Relaxed surfaces of Ra2Pa2O7 (Fd-3m)

Miller indices refer to the conventional cell with roughly a = 11.7 Å. A slab's termination, or an adsorbate's site, needn't be the most stable one. Unless it was free, the lattice is the bulk crystal's, which may come from another functional.

A (111) slab with PaRa3O6 beyond the crystal's formula (O34Pa9Ra11, net moment 0.8 μB), relaxed in r2SCAN:
54
Lattice="8.3039 0 0 -4.1519 7.1914 0 0 0 32.0164" pbc="T T F"
O -2.076 4.088 8.374
O -3.726 6.945 8.374
O -0.426 6.945 8.374
Ra -0.041 2.374 9.214
Ra 4.193 2.374 9.214
Pa -2.076 5.993 9.188
Ra 2.076 6.04 9.214
O 6.228 1.199 9.944
O 2.076 0.762 10.58
O -0.378 5.012 10.58
O 4.53 5.012 10.58
O 0.465 2.665 12.172
O 3.687 2.665 12.172
O 2.076 5.456 12.172
Pa 2.076 1.202 12.617
Ra 6.228 1.199 12.581
Pa 0.003 4.793 12.617
Pa 4.149 4.793 12.617
O -2.076 4.154 13.082
O -3.668 6.912 13.082
O -0.484 6.912 13.082
O 2.076 1.776 14.774
O 0.5 4.506 14.774
O 3.652 4.506 14.774
O 6.228 1.199 15.207
Ra 0 0 16.008
Ra 4.152 0 16.008
Ra -2.076 3.596 16.008
Pa 2.076 3.596 16.008
O -2.076 5.993 16.81
O 0.5 2.686 17.242
O 3.652 2.686 17.242
O 2.076 5.416 17.242
O 4.636 0.279 18.935
O 7.82 0.279 18.935
O 6.228 3.037 18.935
Pa 0.003 2.399 19.4
Pa 4.149 2.399 19.4
Ra -2.076 5.993 19.436
Pa 2.076 5.99 19.4
O 2.076 1.735 19.845
O 0.465 4.526 19.845
O 3.687 4.526 19.845
O -0.378 2.179 21.436
O 4.53 2.179 21.436
O 2.076 6.429 21.436
O -2.076 5.993 22.072
Ra 2.076 1.152 22.802
Pa 6.228 1.199 22.829
Ra -0.041 4.818 22.802
Ra 4.193 4.818 22.802
O 4.578 0.246 23.642
O 7.878 0.246 23.642
O 6.228 3.104 23.642

A (111) slab with Ra4O7 beyond the crystal's formula (O70Pa18Ra22), relaxed in r2SCAN:
110
Lattice="8.3039 0 0 0 14.3827 0 0 0 32.0164" pbc="T T F"
O 2.076 4.167 8.361
O 0.472 7.017 8.369
O 3.68 7.017 8.369
O 6.228 11.252 8.364
O 4.547 13.994 8.373
O 7.909 13.994 8.373
O 6.228 3.403 8.471
Ra 0.004 2.363 9.124
Ra 4.148 2.363 9.124
Ra 6.228 5.992 9.114
Pa 2.076 6.022 9.204
Ra 4.196 9.574 9.235
Ra 8.259 9.574 9.235
Pa 6.228 13.141 9.197
Ra 2.076 13.153 9.236
O 2.076 1.185 9.895
O 6.228 8.474 10
O 6.228 0.669 10.596
O 0.423 5.058 10.602
O 3.729 5.058 10.602
O 2.076 7.931 10.596
O 4.555 12.178 10.594
O 7.901 12.178 10.594
O 4.61 2.652 12.193
O 7.846 2.652 12.193
O 6.228 5.436 12.211
O 0.471 9.852 12.198
O 3.681 9.852 12.198
O 2.076 12.632 12.161
Ra 2.076 1.21 12.568
Pa 6.228 1.195 12.606
Pa 4.153 4.782 12.617
Pa 8.303 4.782 12.617
Ra 6.228 8.347 12.585
Pa 2.076 8.379 12.638
Pa 4.154 11.976 12.633
Pa 8.302 11.976 12.633
O 2.076 4.129 13.107
O 0.488 6.907 13.108
O 3.664 6.907 13.108
O 6.228 11.332 13.12
O 4.628 14.092 13.088
O 7.828 14.092 13.088
O 6.228 1.784 14.762
O 4.636 4.499 14.786
O 7.82 4.499 14.786
O 2.076 8.971 14.785
O 0.486 11.692 14.786
O 3.666 11.692 14.786
O 2.076 1.054 15.23
O 6.228 8.239 15.277
Ra 4.153 0.01 15.998
Ra 8.303 0.01 15.998
Ra 2.076 3.596 16.008
Pa 6.228 3.596 16.008
Ra 4.153 7.181 16.018
Ra 8.303 7.181 16.018
Pa 2.076 10.787 16.008
Ra 6.228 10.787 16.008
O 6.228 13.335 16.74
O 2.076 6.137 16.787
O 4.636 2.692 17.231
O 7.82 2.692 17.231
O 0.486 9.882 17.23
O 3.666 9.882 17.23
O 2.076 12.603 17.231
O 6.228 5.408 17.254
O 0.488 0.285 18.908
O 3.664 0.285 18.908
O 2.076 3.062 18.91
O 4.628 7.482 18.929
O 7.828 7.482 18.929
O 6.228 10.242 18.896
Pa 4.153 2.409 19.399
Pa 8.303 2.409 19.399
Ra 2.076 5.982 19.449
Pa 6.228 5.997 19.41
Pa 4.154 9.598 19.383
Pa 8.302 9.598 19.383
Pa 2.076 13.195 19.378
Ra 6.228 13.227 19.432
O 6.228 1.755 19.806
O 4.61 4.539 19.824
O 7.846 4.539 19.824
O 0.471 11.722 19.818
O 3.681 11.722 19.818
O 2.076 8.942 19.856
O 0.423 2.133 21.415
O 3.729 2.133 21.415
O 6.228 6.522 21.421
O 4.555 9.396 21.422
O 7.901 9.396 21.422
O 2.076 13.643 21.421
O 6.228 13.1 22.017
O 2.076 6.006 22.122
Pa 2.076 1.169 22.813
Ra 2.076 8.421 22.781
Pa 6.228 8.434 22.819
Ra 4.196 12.001 22.782
Ra 8.259 12.001 22.782
Ra 6.228 1.199 22.903
Ra 0.004 4.828 22.892
Ra 4.148 4.828 22.892
O 6.228 3.788 23.545
O 0.472 0.175 23.648
O 3.68 0.175 23.648
O 4.547 7.58 23.644
O 7.909 7.58 23.644
O 2.076 3.024 23.655
O 6.228 10.322 23.652

A (111) slab with Ra4O7 beyond the crystal's formula (O70Pa18Ra22), relaxed in r2SCAN:
110
Lattice="8.3039 0 0 0 14.3827 0 0 0 32.0164" pbc="T T F"
O 2.076 4.17 8.346
O 0.471 7.017 8.369
O 3.681 7.017 8.369
O 6.228 11.26 8.366
O 4.555 14.005 8.359
O 7.9 14.005 8.359
O 6.228 3.458 8.458
Ra 0.015 2.376 9.098
Ra 4.137 2.376 9.098
Ra 6.228 6.001 9.111
Pa 2.076 6.026 9.205
Ra 4.184 9.582 9.242
Ra 8.272 9.582 9.242
Ra 2.076 13.147 9.237
Pa 6.228 13.149 9.2
O 2.076 1.142 9.924
O 6.228 8.479 9.986
O 6.228 0.671 10.582
O 0.43 5.065 10.593
O 3.721 5.065 10.593
O 2.076 7.949 10.586
O 4.553 12.183 10.584
O 7.903 12.183 10.584
O 4.617 2.661 12.184
O 7.839 2.661 12.184
O 6.228 5.443 12.2
O 0.471 9.858 12.187
O 3.681 9.858 12.187
O 2.076 12.63 12.156
Ra 2.076 1.219 12.568
Pa 6.228 1.201 12.6
Pa 4.154 4.787 12.613
Pa 8.302 4.787 12.613
Pa 2.076 8.385 12.636
Ra 6.228 8.358 12.584
Pa 4.153 11.981 12.63
Pa 8.303 11.981 12.63
O 2.076 4.144 13.095
O 0.491 6.91 13.098
O 3.661 6.91 13.098
O 6.228 11.345 13.106
O 4.635 14.094 13.082
O 7.821 14.094 13.082
O 6.228 1.781 14.76
O 4.643 4.502 14.779
O 7.812 4.502 14.779
O 2.076 8.969 14.784
O 0.493 11.694 14.779
O 3.659 11.694 14.779
O 2.076 1.115 15.177
O 6.228 8.311 15.207
Ra 4.157 0.015 15.999
Ra 8.299 0.015 15.999
Ra 2.076 3.596 16.008
Pa 6.228 3.596 16.008
Ra 4.157 7.177 16.017
Ra 8.299 7.177 16.017
Pa 2.076 10.787 16.008
Ra 6.228 10.787 16.008
O 2.076 6.077 16.839
O 6.228 13.263 16.809
O 4.643 2.689 17.238
O 7.812 2.689 17.238
O 0.493 9.88 17.237
O 3.659 9.88 17.237
O 2.076 12.605 17.232
O 6.228 5.41 17.256
O 0.491 0.282 18.918
O 3.661 0.282 18.918
O 2.076 3.047 18.921
O 4.635 7.48 18.935
O 7.821 7.48 18.935
O 6.228 10.229 18.91
Pa 4.154 2.404 19.404
Pa 8.302 2.404 19.404
Ra 2.076 5.972 19.449
Pa 6.228 5.99 19.416
Pa 4.153 9.593 19.386
Pa 8.303 9.593 19.386
Pa 2.076 13.189 19.381
Ra 6.228 13.216 19.433
O 6.228 1.748 19.816
O 4.617 4.53 19.833
O 7.839 4.53 19.833
O 0.471 11.716 19.829
O 3.681 11.716 19.829
O 2.076 8.944 19.86
O 0.43 2.127 21.424
O 3.721 2.127 21.424
O 6.228 6.521 21.434
O 4.553 9.391 21.433
O 7.903 9.391 21.433
O 2.076 13.625 21.43
O 6.228 13.095 22.03
O 2.076 6.049 22.093
Pa 2.076 1.165 22.812
Ra 2.076 8.427 22.78
Pa 6.228 8.425 22.817
Ra 4.184 11.992 22.774
Ra 8.272 11.992 22.774
Ra 6.228 1.19 22.905
Ra 0.015 4.815 22.918
Ra 4.137 4.815 22.918
O 0.471 0.175 23.648
O 3.681 0.175 23.648
O 6.228 3.733 23.558
O 2.076 3.021 23.671
O 4.555 7.569 23.657
O 7.9 7.569 23.657
O 6.228 10.314 23.651

A (111) slab with Ra4O7 beyond the crystal's formula (O70Pa18Ra22, net moment 6 μB), relaxed in r2SCAN:
110
Lattice="8.3039 0 0 0 14.3827 0 0 0 32.0164" pbc="T T F"
O 6.228 3.408 8.303
O 2.076 4.167 8.357
O 0.478 7.03 8.366
O 3.674 7.03 8.366
O 6.228 11.268 8.353
O 4.552 13.995 8.36
O 7.904 13.995 8.36
Ra 0.036 2.372 9.124
Ra 4.116 2.372 9.124
Ra 6.228 6.013 9.131
Pa 2.076 6.034 9.203
Ra 4.193 9.592 9.217
Ra 8.262 9.592 9.217
Ra 2.076 13.142 9.247
Pa 6.228 13.151 9.194
O 2.076 1.088 9.963
O 6.228 8.489 9.967
O 6.228 0.705 10.578
O 0.414 5.051 10.591
O 3.738 5.051 10.591
O 2.076 7.927 10.595
O 4.571 12.192 10.595
O 7.885 12.192 10.595
O 4.613 2.663 12.188
O 7.843 2.663 12.188
O 6.228 5.443 12.201
O 0.473 9.859 12.19
O 3.679 9.859 12.19
O 2.076 12.623 12.166
Ra 2.076 1.204 12.556
Pa 6.228 1.202 12.595
Pa 4.153 4.789 12.614
Pa 8.303 4.789 12.614
Pa 2.076 8.386 12.64
Ra 6.228 8.37 12.558
Pa 4.155 11.98 12.634
Pa 8.301 11.98 12.634
O 2.076 4.138 13.101
O 0.488 6.909 13.102
O 3.664 6.909 13.102
O 6.228 11.342 13.118
O 4.635 14.097 13.087
O 7.82 14.097 13.087
O 6.228 1.78 14.764
O 4.638 4.501 14.786
O 7.818 4.501 14.786
O 2.076 8.972 14.783
O 0.489 11.699 14.785
O 3.663 11.699 14.785
O 2.076 1.057 15.239
O 6.228 8.315 15.187
Ra 4.182 0.016 15.997
Ra 8.274 0.016 15.997
Ra 2.076 3.596 16.008
Pa 6.228 3.596 16.008
Ra 4.182 7.175 16.019
Ra 8.274 7.175 16.019
Pa 2.076 10.787 16.008
Ra 6.228 10.787 16.008
O 2.076 6.134 16.778
O 6.228 13.259 16.829
O 4.638 2.691 17.23
O 7.818 2.691 17.23
O 0.489 9.876 17.231
O 3.663 9.876 17.231
O 2.076 12.602 17.233
O 6.228 5.411 17.253
O 0.488 0.282 18.915
O 3.664 0.282 18.915
O 2.076 3.053 18.915
O 4.635 7.477 18.929
O 7.82 7.477 18.929
O 6.228 10.233 18.898
Pa 4.153 2.402 19.403
Pa 8.303 2.402 19.403
Pa 6.228 5.99 19.421
Pa 4.155 9.594 19.382
Pa 8.301 9.594 19.382
Pa 2.076 13.188 19.377
Ra 2.076 5.987 19.461
Ra 6.228 13.204 19.459
O 6.228 1.749 19.816
O 4.613 4.528 19.828
O 7.843 4.528 19.828
O 0.473 11.715 19.826
O 3.679 11.715 19.826
O 2.076 8.951 19.85
O 0.414 2.14 21.426
O 3.738 2.14 21.426
O 6.228 6.487 21.438
O 4.571 9.382 21.422
O 7.885 9.382 21.422
O 2.076 13.647 21.421
O 6.228 13.085 22.05
O 2.076 6.104 22.053
Pa 2.076 1.157 22.813
Ra 2.076 8.432 22.769
Pa 6.228 8.423 22.822
Ra 4.193 11.982 22.8
Ra 8.262 11.982 22.8
Ra 6.228 1.179 22.885
Ra 0.036 4.819 22.892
Ra 4.116 4.819 22.892
O 0.478 0.162 23.65
O 3.674 0.162 23.65
O 2.076 3.024 23.66
O 6.228 3.784 23.714
O 4.552 7.579 23.656
O 7.904 7.579 23.656
O 6.228 10.306 23.663

A (111) slab with Ra6O5 beyond the crystal's formula (O68Pa18Ra24, net moment 1.9 μB), relaxed in r2SCAN:
110
Lattice="8.3039 0 0 0 14.3827 0 0 0 36.2603" pbc="T T F"
Ra 4.278 2.517 8.436
O 2.637 1.526 9.843
O 6.066 1.809 10.187
O 4.614 4.359 10.274
O 0.519 11.665 10.414
O 7.797 4.499 10.542
O 3.681 11.663 10.507
Ra 0.066 0.001 11.091
Ra 6.267 10.823 11.291
Pa 6.222 3.528 11.413
Ra 4.199 6.996 11.369
Ra 8.205 7.005 11.402
Pa 2.076 10.873 11.409
Ra 4.118 14.333 11.422
Ra 1.979 3.504 11.45
O 6.369 13.135 11.926
O 2.069 6.104 11.966
O 0.453 9.729 12.607
O 3.665 9.685 12.607
O 7.86 2.48 12.673
O 4.566 2.594 12.743
O 6.143 5.497 12.674
O 2.035 12.718 12.661
O 7.787 7.401 14.243
O 6.211 10.146 14.196
O 0.467 0.213 14.341
O 3.63 0.225 14.321
O 2.035 2.965 14.318
O 4.606 7.401 14.258
Ra 2.046 5.929 14.736
Pa 4.13 9.516 14.698
Pa 8.281 9.518 14.702
Ra 6.226 13.141 14.668
Pa 4.12 2.339 14.785
Pa 8.272 2.312 14.761
Pa 6.19 5.939 14.771
Pa 2.044 13.139 14.761
O 7.76 4.447 15.139
O 2.049 8.907 15.149
O 0.478 11.616 15.139
O 3.623 11.619 15.107
O 6.201 1.715 15.205
O 4.619 4.467 15.202
O 4.648 9.223 16.833
O 7.758 9.219 16.837
O 0.48 2.048 16.891
O 3.616 2.054 16.9
O 6.205 6.521 16.897
O 2.052 13.701 16.886
O 2.043 5.953 17.216
O 6.209 13.132 17.174
Pa 2.043 1.138 18.132
Ra 6.199 1.139 18.143
Ra 8.271 4.746 18.141
Ra 2.05 8.349 18.133
Pa 6.202 8.34 18.128
Ra 4.134 11.929 18.103
Ra 8.274 11.924 18.111
Ra 4.124 4.755 18.151
O 6.199 3.554 19.061
O 2.056 10.742 19.052
O 0.479 0.234 19.365
O 3.61 0.236 19.364
O 2.043 2.975 19.358
O 4.643 7.46 19.421
O 7.758 7.459 19.421
O 6.202 10.149 19.36
O 6.198 0.564 21.086
O 0.468 5.07 21.105
O 3.624 5.071 21.109
O 2.048 7.759 21.142
O 4.626 12.198 21.068
O 7.774 12.197 21.07
Pa 2.046 3.54 21.475
Pa 6.199 10.735 21.493
Ra 2.049 10.776 21.547
Pa 4.112 14.325 21.501
Pa 8.284 14.325 21.503
Ra 6.199 3.545 21.563
Pa 4.13 7.161 21.554
Pa 8.27 7.16 21.552
O 0.474 2.086 21.926
O 3.619 2.086 21.925
O 2.047 13.69 21.938
O 4.598 9.253 22.014
O 7.801 9.252 22.013
O 6.199 6.544 22.056
O 4.5 14.115 23.538
O 7.897 14.115 23.539
O 2.046 4.037 23.562
O 6.199 11.18 23.56
O 0.413 6.918 23.694
O 3.682 6.919 23.695
O 6.199 3.757 24.281
O 2.047 10.753 24.317
Ra 4.155 2.248 24.836
Ra 8.242 2.248 24.837
Pa 2.047 5.841 24.798
Ra 4.185 9.768 24.886
Ra 8.213 9.768 24.885
Pa 6.199 13.17 24.932
Ra 6.199 5.97 24.995
Ra 2.047 13.237 25.127
O 6.198 0.642 25.774
O 4.566 12.203 25.787
O 7.831 12.203 25.787
O 0.612 5.015 26.041
O 3.483 5.015 26.04
O 2.047 1.877 26.426
Ra 2.047 3.746 27.852

A (111) slab with PaRa3O4 beyond the crystal's formula (O32Pa9Ra11, net moment 3 μB), relaxed in r2SCAN:
52
Lattice="8.3039 0 0 -4.1519 7.1914 0 0 0 32.0164" pbc="T T F"
O -2.099 4.127 8.401
O -3.703 6.906 8.401
Ra -0.026 2.382 9.204
Ra 4.221 2.498 9.296
Pa -2.162 5.943 9.311
Ra 2.197 6.003 9.296
O 6.206 1.186 9.837
O 2.18 0.712 10.472
O 4.517 5.005 10.53
O -0.369 5.127 10.472
O 0.505 2.689 12.056
O 3.692 2.683 12.127
O 2.093 5.452 12.127
Pa 2.097 1.212 12.596
Ra 6.244 1.208 12.623
Pa 0.022 4.805 12.596
Pa 4.151 4.794 12.664
O -2.059 4.173 13.013
O -3.643 6.917 13.013
O -0.484 6.912 13.035
O 2.087 1.797 14.726
O 0.524 4.504 14.726
O 3.67 4.516 14.784
O 6.23 1.2 15.091
Ra 0 0 16.008
Ra 4.152 0 16.008
Ra -2.076 3.596 16.008
Pa 2.076 3.596 16.008
O -2.078 5.992 16.925
O 0.482 2.675 17.232
O 3.628 2.687 17.291
O 2.065 5.394 17.291
O 4.636 0.279 18.982
O 7.795 0.274 19.004
O 6.211 3.018 19.004
Pa 0.001 2.398 19.353
Pa 4.13 2.386 19.42
Ra -2.092 5.984 19.394
Pa 2.055 5.979 19.42
O 2.059 1.739 19.89
O 0.46 4.509 19.89
O 3.647 4.503 19.961
O 4.521 2.064 21.545
O -0.365 2.186 21.486
O 1.972 6.479 21.545
O -2.054 6.006 22.179
Ra 1.954 1.189 22.721
Pa 6.314 1.248 22.705
Ra -0.069 4.694 22.721
Ra 4.178 4.809 22.813
O 7.855 0.286 23.615
O 6.251 3.064 23.615

A (111) slab with Ra2O7 beyond the crystal's formula (O70Pa18Ra20, net moment 6 μB), relaxed in r2SCAN:
108
Lattice="8.3039 0 0 0 14.3827 0 0 0 32.0164" pbc="T T F"
O 0.421 6.43 8.183
O 5.656 11.462 8.227
O 2.061 4.036 8.443
O 3.654 6.952 8.381
O 4.476 14.091 8.432
O 7.764 14.06 8.374
O 6.193 4.061 8.576
Ra 4.108 2.36 9.219
Ra 8.266 2.396 9.192
Pa 2.068 5.937 9.193
Ra 6.206 6.052 9.179
Pa 6.123 13.162 9.19
Ra 4.038 9.524 9.259
Ra 1.971 13.127 9.282
O 6.128 8.048 9.836
O 2.001 1.085 10.003
O 6.187 0.708 10.586
O 3.735 5.049 10.594
O 0.477 5.057 10.627
O 2.145 7.802 10.623
O 4.539 12.239 10.616
O 7.759 12.329 10.639
O 3.697 9.858 12.121
O 4.613 2.669 12.2
O 7.816 2.677 12.193
O 6.244 5.464 12.196
O 2.058 12.622 12.166
O 0.493 9.877 12.36
Ra 6.332 8.435 12.489
Ra 2.065 1.211 12.564
Pa 6.218 1.195 12.622
Pa 0.005 4.797 12.643
Pa 4.162 4.807 12.621
Pa 2.083 8.382 12.619
Pa 4.134 11.983 12.647
Pa 8.276 11.988 12.632
O 2.08 4.157 13.128
O 0.478 6.916 13.131
O 3.673 6.907 13.105
O 6.2 11.33 13.129
O 4.619 14.097 13.124
O 7.791 14.104 13.119
O 6.201 1.775 14.781
O 4.654 4.5 14.776
O 7.831 4.512 14.803
O 2.101 8.967 14.782
O 0.485 11.707 14.8
O 3.668 11.716 14.797
O 6.134 8.325 15.082
O 1.893 1.098 15.198
Ra 4.144 -0.001 16.013
Ra 2.076 3.596 16.008
Pa 6.228 3.596 16.008
Ra 0.008 7.192 16.004
Ra 4.187 7.21 15.964
Pa 2.076 10.787 16.008
Ra 6.228 10.787 16.008
Ra 8.268 14.364 16.052
O 2.259 6.093 16.819
O 6.322 13.249 16.934
O 4.624 2.679 17.213
O 7.802 2.691 17.241
O 6.255 5.417 17.235
O 0.484 9.858 17.219
O 3.667 9.867 17.217
O 2.051 12.607 17.234
O 0.479 0.284 18.912
O 3.674 0.276 18.885
O 2.072 3.034 18.889
O 4.665 7.47 18.898
O 7.837 7.477 18.892
O 6.256 10.244 18.887
Pa 4.147 2.394 19.374
Pa 8.294 2.385 19.396
Pa 6.238 5.996 19.394
Pa 0.018 9.591 19.369
Pa 4.18 9.586 19.385
Pa 2.069 13.192 19.397
Ra 2.087 5.98 19.453
Ra 6.123 13.14 19.528
O 3.658 11.697 19.656
O 6.212 1.728 19.82
O 4.639 4.515 19.824
O 7.843 4.522 19.816
O 2.094 8.953 19.85
O 0.455 11.716 19.895
O 0.417 2.143 21.423
O 3.675 2.135 21.39
O 6.269 6.483 21.43
O 4.697 9.245 21.378
O 7.917 9.335 21.401
O 2.007 13.772 21.393
O 2.151 6.107 22.013
O 6.328 13.526 22.181
Ra 2.181 8.447 22.735
Ra 6.25 1.14 22.838
Pa 2.084 1.255 22.823
Ra 0.044 4.831 22.797
Ra 4.189 4.796 22.825
Pa 6.333 8.412 22.826
Ra 0.113 12.05 22.758
O 6.263 3.13 23.441
O 0.498 0.239 23.636
O 2.091 3.155 23.573
O 4.691 7.514 23.642
O 7.98 7.483 23.584
O 3.731 0.762 23.833
O 6.8 10.112 23.789

A (111) slab with Pa4O7 beyond the crystal's formula (O70Pa22Ra18, net moment 3.6 μB), relaxed in r2SCAN:
110
Lattice="8.3039 0 0 0 14.3827 0 0 0 33.724" pbc="T T F"
O 4.742 2.745 8.335
O 3.607 0.17 9.738
O 0.513 0.272 9.677
O 7.741 7.441 9.7
O 4.608 7.464 9.664
O 6.216 10.22 9.704
O 1.915 3.019 9.753
Ra 2.031 5.982 9.841
Ra 6.215 13.172 9.839
Pa 4.154 2.406 10.078
Pa 0.015 2.356 10.19
Pa 6.169 6.046 10.193
Pa 4.176 9.549 10.201
Pa 8.232 9.552 10.203
Pa 2.075 13.224 10.176
O 7.727 4.486 10.298
O 0.521 11.716 10.332
O 2.041 8.957 10.36
O 3.619 11.682 10.364
O 6.368 1.731 10.566
O 4.647 4.633 10.571
O 3.662 2.105 12.174
O 2.017 6.004 12.244
O 6.226 13.14 12.243
O 0.486 2.131 12.28
O 6.241 6.553 12.28
O 4.604 9.305 12.276
O 7.832 9.329 12.282
O 2.054 13.713 12.269
Ra 6.23 1.151 13.443
Ra 4.101 4.813 13.434
Pa 2.089 1.2 13.501
Ra 0.017 4.807 13.482
Ra 2.067 8.345 13.482
Pa 6.222 8.39 13.534
Ra 4.18 12.004 13.478
Ra 8.271 12.011 13.489
O 6.203 3.586 14.238
O 2.073 10.782 14.256
O 0.496 0.284 14.74
O 3.676 0.282 14.725
O 2.089 3.038 14.726
O 4.624 7.462 14.738
O 7.822 7.469 14.743
O 6.223 10.233 14.748
O 6.226 0.611 16.424
O 0.508 5.082 16.409
O 3.641 5.084 16.426
O 2.075 7.806 16.422
O 4.658 12.279 16.421
O 7.795 12.276 16.422
Ra 6.22 3.593 16.849
Pa 0 0 16.862
Pa 4.152 0 16.862
Pa 2.078 3.594 16.852
Pa 0 7.191 16.862
Pa 4.152 7.191 16.862
Ra 2.084 10.789 16.875
Pa 6.226 10.789 16.872
O 0.508 2.107 17.302
O 3.646 2.104 17.303
O 6.229 6.576 17.302
O 4.663 9.299 17.297
O 7.796 9.301 17.315
O 2.078 13.772 17.3
O 2.081 4.15 18.976
O 0.481 6.914 18.981
O 3.68 6.92 18.986
O 6.215 11.345 18.998
O 4.628 14.101 18.999
O 7.808 14.099 18.984
O 6.231 3.601 19.468
O 2.101 10.797 19.485
Ra 0.033 2.371 20.235
Ra 4.124 2.379 20.246
Pa 2.082 5.993 20.19
Ra 6.237 6.038 20.242
Ra 8.287 9.576 20.242
Pa 6.214 13.183 20.223
Ra 4.203 9.57 20.29
Ra 2.074 13.232 20.281
O 0.472 5.054 21.442
O 3.699 5.078 21.448
O 2.062 7.83 21.444
O 7.818 12.252 21.444
O 6.25 0.67 21.455
O 2.078 1.243 21.481
O 6.287 8.379 21.48
O 4.641 12.278 21.55
O 3.657 9.749 23.153
O 1.936 12.652 23.158
O 4.685 2.701 23.36
O 7.783 2.667 23.392
O 6.262 5.426 23.364
O 0.577 9.897 23.426
Pa 6.229 1.159 23.548
Pa 0.072 4.831 23.521
Pa 4.128 4.834 23.523
Pa 2.135 8.337 23.531
Pa 8.289 12.027 23.534
Pa 4.15 11.977 23.646
Ra 2.089 1.211 23.885
Ra 6.273 8.4 23.883
O 2.088 4.163 24.02
O 0.563 6.942 24.024
O 6.389 11.363 23.971
O 7.791 14.11 24.047
O 4.697 14.212 23.986
O 3.696 6.919 24.06
O 3.561 11.638 25.389
